Relaxed surfaces of GaIn2Te3 (C2/m)

Miller indices refer to the conventional cell with roughly a = 19.2 Å, b = 4.2 Å, c = 11.1 Å, beta = 106.0°. A slab's termination, or an adsorbate's site, needn't be the most stable one. Unless it was free, the lattice is the bulk crystal's, which may come from another functional.

A (20-1) slab (4 Ga, 8 In and 12 Te atoms), relaxed in r2SCAN:
24
Lattice="4.2517 0 0 2.1259 12.2142 0 0 0 28.8437" pbc="T T F"
Te 4.252 9.393 7.194
Te 4.252 1.112 8.323
Te 2.126 5.45 8.354
In 2.126 8.282 8.726
In 4.252 11.563 9.034
Ga 4.252 4.951 9.969
Ga 4.252 2.588 10.582
In 2.126 8.203 11.5
In 4.252 11.464 11.807
Te 2.126 2.078 12.199
Te 4.252 6.443 12.219
Te 2.126 10.361 13.342
Te 2.126 4.757 15.502
Te 4.252 0.826 16.645
Te 4.252 8.675 16.625
In 4.252 3.654 17.036
In 2.126 6.915 17.344
Ga 2.126 0.316 18.262
Ga 4.252 10.168 18.875
In 4.252 3.556 19.81
In 2.126 6.836 20.117
Te 2.126 1.792 20.521
Te 2.126 9.668 20.49
Te 4.252 5.725 21.65
